Relaxed point defects in BeSnAs2 (Pna21)

Each is one defect in a periodic cell, named by the atoms that it adds and removes. Nearby atoms may have rearranged, and its site needn't be the most stable one. Unless it was free, the lattice is the bulk crystal's, which may come from another functional.

Be in place of one As atom (As23Be13Sn12, charge +1), loosely relaxed in r2SCAN:
48
Lattice="-6.8686 0 6.5495 0 -7.8966 6.5495 6.8686 7.8966 6.5495" pbc="T T T"
Be -0.684 -1.23 3.369
Be 0.579 1.086 4.589
As -0.407 -0.803 5.54
As 3.019 4.764 5.508
As 2.685 1.215 5.789
As -0.716 -5.079 5.891
As -0.697 2.78 5.855
Be 3.972 2.981 6.511
Sn 0.733 -2.989 6.573
Sn -2.853 -0.995 6.552
Be 0.577 1.051 6.718
As -3.04 -4.708 8.805
As -3.083 3.107 8.824
As 3.816 3.17 8.802
As 0.415 0.782 8.893
As -6.156 -2.753 9.141
As -2.68 -1.217 9.142
As 4.123 -1.211 9.111
As 0.69 5.139 9.14
As 4.123 6.741 9.129
As 0.683 -2.794 9.182
Sn -4.305 0.832 9.529
Sn -0.561 -5.123 9.622
Sn -4.052 -6.886 9.78
Be 2.845 -2.955 9.772
Be -3.985 -2.928 9.783
Be -0.562 -1.014 9.812
Sn 2.842 0.964 9.814
Sn -0.669 2.981 9.803
Sn 6.228 2.976 9.781
Be 2.847 4.953 9.801
As -3.781 -3.171 12.045
As -0.424 -0.775 12.073
As 3.006 4.734 12.062
As -4.108 -6.685 12.433
As 2.716 1.222 12.427
As -0.736 2.757 12.421
Be -6.276 -6.862 12.627
Sn -2.842 -0.948 13.041
Be -2.841 -4.947 13.119
Sn 0.626 -2.965 13.077
Sn 4.023 -0.945 13.065
Be 0.566 1.002 13.068
Be 3.979 2.964 13.097
Sn 0.6 4.914 13.07
As 0.405 0.783 15.354
Be -0.596 -0.986 16.308
As -0.453 -0.806 18.609

Be in place of one As atom (As23Be13Sn12, charge +3), relaxed in r2SCAN:
48
Lattice="-6.8686 0 6.5495 0 -7.8966 6.5495 6.8686 7.8966 6.5495" pbc="T T T"
Be -0.739 -1.338 3.377
Be 0.58 1.096 4.684
As -0.436 -0.813 5.53
As 3.025 4.766 5.489
As -0.686 2.778 5.828
As -0.722 -5.092 5.865
As 2.681 1.201 5.878
Sn 0.71 -3.001 6.526
Sn -2.9 -0.99 6.514
Be 3.979 3.023 6.518
Be 0.535 1.017 6.766
As -2.952 -4.765 8.783
As -3.033 3.224 8.757
As 3.803 3.152 8.792
As 0.391 0.751 8.919
As -6.162 -2.798 9.123
As 0.706 -2.72 9.134
As 4.143 -1.18 9.12
As -2.831 -1.143 9.124
As 0.685 5.125 9.129
As 4.085 6.701 9.117
Sn -0.467 -5.022 9.667
Sn -4.091 1.072 9.749
Sn -4.038 -6.914 9.776
Be -3.984 -2.964 9.773
Be 2.863 -2.89 9.78
Be -0.638 -1.018 9.83
Sn 2.836 0.963 9.828
Sn 6.22 2.937 9.756
Sn -0.64 2.973 9.833
Be 2.833 4.923 9.806
As -3.793 -3.172 12.023
As -0.435 -0.78 12.062
As 3.002 4.707 12.067
As -4.129 -6.687 12.417
As 2.709 1.211 12.428
As -0.751 2.74 12.431
Be -6.303 -6.883 12.589
Be -2.869 -4.961 13.052
Sn 0.651 -2.947 13.064
Sn -2.823 -0.99 13.063
Sn 4.025 -0.947 13.057
Be 0.563 0.993 13.06
Be 3.994 2.939 13.077
Sn 0.591 4.898 13.061
As 0.436 0.772 15.332
Be -0.573 -0.992 16.307
As -0.458 -0.831 18.597

Be in place of one As atom (As23Be13Sn12, charge -1, atomic moments summing to 1 μB), loosely relaxed in r2SCAN:
48
Lattice="-6.8686 0 6.5495 0 -7.8966 6.5495 6.8686 7.8966 6.5495" pbc="T T T"
As 0.362 0.842 2.294
Be -0.584 -0.965 3.254
As -0.4 -0.818 5.513
As 3.004 4.724 5.551
As -0.683 -5.077 5.905
As 2.723 1.175 5.889
As -0.73 2.715 5.894
Sn -2.792 -0.973 6.528
Be 0.563 0.958 6.526
Be 3.999 2.928 6.539
Sn 0.65 -2.919 6.753
As -2.965 -4.733 8.844
As 0.44 0.711 8.816
As 3.845 3.144 8.822
As -3.037 3.157 8.826
As -6.185 -2.748 9.15
As 4.148 -1.217 9.149
Be 0.734 -2.74 9.163
As -2.735 -1.217 9.151
As 0.699 5.125 9.166
As 4.126 6.686 9.17
Sn -4.014 -6.902 9.835
Sn -0.494 -4.729 9.835
Be -4.017 -2.963 9.803
Sn -4.082 0.95 9.805
Sn 2.834 0.944 9.834
Sn -0.606 2.932 9.801
Sn 6.263 2.978 9.845
Be 2.861 4.937 9.826
Be 2.926 -2.956 9.855
Be -0.623 -0.959 9.871
As -3.891 -3.177 12.07
As -0.412 -0.8 12.103
As 3.021 4.727 12.1
As -0.711 2.744 12.431
As -4.156 -6.708 12.46
As 2.731 1.2 12.459
Be -6.318 -6.881 13.115
Be -2.874 -4.939 13.092
Sn 0.587 -3.024 13.095
Sn -2.832 -1.015 13.069
Sn 4.044 -0.984 13.102
Be 0.577 0.979 13.104
Be 4.032 2.951 13.115
Sn 0.608 4.919 13.088
As 0.437 0.787 15.383
Be -0.559 -0.985 16.372
As -0.421 -0.774 18.647

Be in place of one As atom (As23Be13Sn12, charge -3), loosely relaxed in r2SCAN:
48
Lattice="-6.8686 0 6.5495 0 -7.8966 6.5495 6.8686 7.8966 6.5495" pbc="T T T"
Be 0.484 0.734 2.232
Be -0.608 -0.894 3.207
As -0.406 -0.756 5.487
As 3.014 4.718 5.547
As -0.748 2.722 5.844
As -0.733 -5.191 5.937
As 2.767 1.201 5.898
Be 0.595 1.006 6.544
Sn 0.567 -2.971 6.627
Sn -2.793 -0.923 6.594
Be 4.029 2.943 6.565
As -2.994 -4.703 8.845
As 0.454 0.781 8.83
As 3.892 3.185 8.842
As -3.006 3.13 8.865
As -6.178 -2.611 9.167
As 4.143 -1.217 9.156
As -2.68 -1.15 9.214
As 0.707 5.145 9.153
As 4.134 6.694 9.151
As 0.7 -2.793 9.251
Sn -0.492 -5.208 9.672
Be 2.866 -2.969 9.809
Be -3.991 -2.899 9.809
Be -0.526 -0.996 9.837
Sn -4.25 0.937 9.776
Sn 2.862 0.983 9.822
Sn -0.608 2.975 9.816
Be 2.861 4.964 9.816
Sn -4.009 -6.9 9.855
Sn 6.324 3.042 9.853
As -3.89 -3.184 12.102
As -0.412 -0.789 12.116
As 3.045 4.77 12.103
As -0.679 2.779 12.45
As -4.248 -6.706 12.526
As 2.709 1.191 12.452
Be -6.384 -6.971 13.13
Be -2.878 -4.973 13.131
Sn 0.586 -3.032 13.076
Sn -2.839 -0.986 13.083
Sn 4.05 -0.985 13.1
Be 0.562 0.983 13.119
Be 3.987 2.949 13.125
Sn 0.629 4.974 13.103
As 0.43 0.799 15.39
Be -0.573 -0.992 16.331
As -0.441 -0.767 18.583

Be in place of one As atom (As23Be13Sn12, charge +2, atomic moments summing to 0.6 μB), loosely relaxed in r2SCAN:
48
Lattice="-6.8686 0 6.5495 0 -7.8966 6.5495 6.8686 7.8966 6.5495" pbc="T T T"
Be -0.729 -1.306 3.374
Be 0.589 1.105 4.655
As -0.422 -0.808 5.528
As 3.026 4.76 5.495
As 2.694 1.208 5.842
As -0.687 2.772 5.834
As -0.718 -5.081 5.877
Sn 0.728 -2.989 6.549
Sn -2.875 -0.989 6.534
Be 3.98 3.003 6.52
Be 0.563 1.03 6.746
As -3.001 -4.733 8.791
As -3.05 3.167 8.788
As 3.81 3.161 8.8
As 0.397 0.768 8.907
As -6.161 -2.775 9.132
As -2.758 -1.185 9.134
As 4.133 -1.197 9.118
As 0.69 5.13 9.132
As 4.095 6.721 9.119
As 0.692 -2.75 9.157
Sn -0.519 -5.065 9.635
Sn -4.193 0.961 9.656
Sn -4.045 -6.897 9.779
Be -3.99 -2.946 9.78
Be 2.853 -2.924 9.774
Be -0.606 -1.014 9.824
Sn 2.834 0.961 9.818
Sn -0.655 2.98 9.821
Sn 6.224 2.955 9.765
Be 2.839 4.938 9.803
As -3.784 -3.173 12.034
As -0.429 -0.778 12.07
As 3.003 4.724 12.064
As -4.118 -6.687 12.424
As 2.714 1.217 12.426
As -0.742 2.748 12.425
Be -6.291 -6.869 12.606
Be -2.853 -4.957 13.081
Sn 0.644 -2.958 13.062
Sn -2.833 -0.973 13.054
Sn 4.02 -0.95 13.055
Be 0.566 0.997 13.064
Be 3.987 2.954 13.084
Sn 0.592 4.9 13.064
As 0.42 0.774 15.343
Be -0.584 -0.992 16.308
As -0.454 -0.818 18.605

Be in place of one Sn atom (As24Be13Sn11, charge -2), relaxed in r2SCAN:
48
Lattice="-6.8686 0 6.5495 0 -7.8966 6.5495 6.8686 7.8966 6.5495" pbc="T T T"
As 0.406 0.782 2.302
Be -0.553 -0.983 3.362
As 3.009 4.739 5.524
As -0.277 -1.024 5.639
As -4.12 1.177 5.925
As 2.729 1.193 5.896
As -0.728 2.753 5.855
As -0.577 -4.909 6
Be 0.611 -2.981 6.541
Sn -2.708 -0.996 6.533
Be 0.548 0.927 6.483
Be 4.005 2.951 6.541
As -3.019 -4.728 8.841
As 0.422 0.764 8.805
As -3.031 3.175 8.807
As 3.874 3.158 8.838
As 0.705 -2.761 8.886
As 4.136 -1.211 9.144
As -6.179 -2.754 9.159
As -2.724 -1.224 9.174
As 0.697 5.14 9.163
As 4.156 6.693 9.185
Sn -0.566 -4.846 9.775
Be 2.786 -2.924 9.774
Be -0.536 -1.056 9.786
Sn -4.035 0.961 9.815
Sn 2.832 0.96 9.819
Sn -0.619 2.96 9.803
Be 2.867 4.947 9.833
Sn -4.027 -6.921 9.851
Be -4.028 -2.946 9.895
Sn 6.268 2.996 9.939
As -0.439 -0.801 12.084
As 3.029 4.735 12.108
As -4.142 -3.159 12.181
As -0.706 2.769 12.432
As 2.742 1.211 12.454
Be -2.911 -4.88 13.039
Sn -2.892 -1.057 13.048
Be -6.315 -6.83 13.109
Sn 0.601 -2.991 13.083
Sn 4.051 -0.973 13.104
Be 0.567 0.982 13.097
Be 4.093 2.959 13.1
Sn 0.626 4.94 13.1
As 0.421 0.811 15.395
Be -0.579 -0.974 16.367
As -0.413 -0.749 18.648

Sn in place of one Be atom (As24Be11Sn13, charge +2), loosely relaxed in r2SCAN:
48
Lattice="-6.8686 0 6.5495 0 -7.8966 6.5495 6.8686 7.8966 6.5495" pbc="T T T"
As 0.409 0.792 2.556
Be -0.623 -1.06 3.302
As 3.003 4.696 5.535
As -0.404 -0.764 5.551
As -0.834 -4.88 5.812
As -3.86 1.19 5.816
As 2.737 1.193 5.936
As -0.696 2.781 5.926
Be 0.583 1.007 6.549
Sn 0.688 -2.881 6.582
Sn -2.757 -1.071 6.593
Be 4.008 2.943 6.554
As -3.034 -4.711 8.822
As 0.414 0.787 8.819
As -3.026 3.176 8.847
As 3.814 3.162 8.813
As 4.131 6.665 9.148
As -6.157 -2.742 9.165
As 0.709 -2.726 9.189
As -2.724 -1.218 9.202
As 4.126 -1.211 9.157
As 0.697 5.138 9.152
Sn -4.013 -6.943 9.742
Sn 6.236 2.995 9.725
Be -4.015 -2.942 9.846
Be 2.859 -2.938 9.84
Be -0.572 -0.963 9.83
Sn 2.82 0.957 9.813
Sn -0.602 2.973 9.818
Be 2.838 4.951 9.805
Sn -0.652 -4.829 9.88
Sn -3.956 0.982 9.892
As -0.527 6.882 11.998
As -3.824 -3.16 12.098
As -0.4 -0.784 12.097
As 3.004 4.724 12.066
As 2.725 1.184 12.435
As -0.719 2.717 12.437
Sn -6.291 -6.893 13.101
Sn 0.622 -2.97 13.098
Sn -2.796 -0.967 13.105
Sn 3.961 -1.017 13.097
Be 0.585 0.973 13.092
Be 3.925 2.956 13.116
Sn 0.64 4.819 13.121
Be -2.805 -4.865 13.152
As 0.423 0.781 15.381
Be -0.591 -1.001 16.272

One interstitial Be atom (As48Be25Sn24, charge +2), loosely relaxed in r2SCAN:
97
Lattice="6.8686 7.8966 -6.5495 -6.8686 -7.8966 -6.5495 -13.7372 7.8966 0" pbc="T T T"
As 0.418 0.749 -10.839
As -6.435 0.784 -10.836
As -9.871 3.164 -10.829
As -2.994 3.181 -10.837
As -2.723 -1.199 -10.458
As -13.024 5.126 -10.467
As -6.145 5.137 -10.481
As -9.572 6.683 -10.475
Be -3.999 -2.965 -9.863
Be -7.435 -0.982 -9.843
Sn -10.892 0.978 -9.821
Sn -4.03 0.992 -9.844
Sn -14.325 2.948 -9.813
Sn -0.592 2.926 -9.83
Sn -7.468 2.974 -9.828
Be -10.859 4.93 -9.821
Be -3.985 4.949 -9.823
Be -14.297 6.883 -9.826
Be -7.415 6.9 -9.811
Sn -10.954 8.791 -9.778
As -10.731 -3.168 -7.561
As -14.158 -0.778 -7.55
As -7.339 -0.711 -7.574
As -10.716 4.722 -7.553
As -3.855 4.741 -7.558
As -14.104 7.109 -7.562
As -0.426 7.115 -7.563
As -3.888 -3.13 -7.475
As -7.291 7.116 -7.548
As 3.015 4.72 -7.449
As -7.601 -5.189 -7.218
As -17.889 1.187 -7.188
As -11.027 1.207 -7.203
As -4.177 1.257 -7.227
As -14.456 2.758 -7.189
As -7.58 2.77 -7.208
As -0.704 2.753 -7.203
As -11.008 9.074 -7.171
As -4.141 9.096 -7.199
As 2.717 9.09 -7.207
As -7.571 10.645 -7.174
As -0.709 10.653 -7.204
Be -6.299 -6.926 -6.554
Be -9.755 -4.937 -6.557
Sn -6.417 -2.944 -6.637
Sn -2.783 -0.851 -6.63
Be -2.868 2.981 -6.561
Sn -2.835 6.925 -6.553
Be 0.555 8.886 -6.557
Sn -13.135 -2.97 -6.549
Sn -16.555 -0.99 -6.544
Sn -9.735 -0.973 -6.548
Be -13.179 0.988 -6.542
Be -6.318 1.015 -6.541
Be 0.573 0.995 -6.531
Be -16.6 2.916 -6.516
Be -9.739 2.95 -6.544
Sn -13.111 4.907 -6.539
Sn -6.257 4.933 -6.544
Sn 0.579 4.936 -6.53
Sn -9.684 6.896 -6.527
Sn 4.043 6.939 -6.524
Be -6.295 8.874 -6.539
Be -9.729 10.825 -6.515
Be -2.867 10.852 -6.546
Sn -6.255 12.82 -6.535
Be -3.958 -3.039 -5.178
As -13.283 0.757 -4.272
As -6.448 0.79 -4.286
As 0.43 0.755 -4.268
As -3.006 3.15 -4.287
As -9.867 3.16 -4.276
As -6.424 8.667 -4.27
As -16.683 3.071 -4.188
As -9.872 11.04 -4.242
As -6.109 -2.793 -3.973
As -2.737 -1.23 -3.978
As -9.561 -1.212 -3.934
As -12.996 5.144 -3.929
As -6.15 5.14 -3.929
As 0.702 5.134 -3.911
As -9.574 6.684 -3.913
As -2.72 6.691 -3.937
Be -7.396 -0.973 -3.285
Sn -10.869 0.971 -3.261
Sn -4.061 0.974 -3.279
Sn -0.603 2.948 -3.287
Sn -7.468 2.982 -3.267
Be -10.841 4.932 -3.263
Be -3.993 4.935 -3.279
Be -14.284 6.866 -3.276
Be -7.416 6.907 -3.269
Sn -10.894 8.846 -3.257
Sn -14.227 2.961 -3.231
Be -3.957 -3.014 -3.08
As -10.725 4.728 -0.997
As -14.171 7.103 -1.007
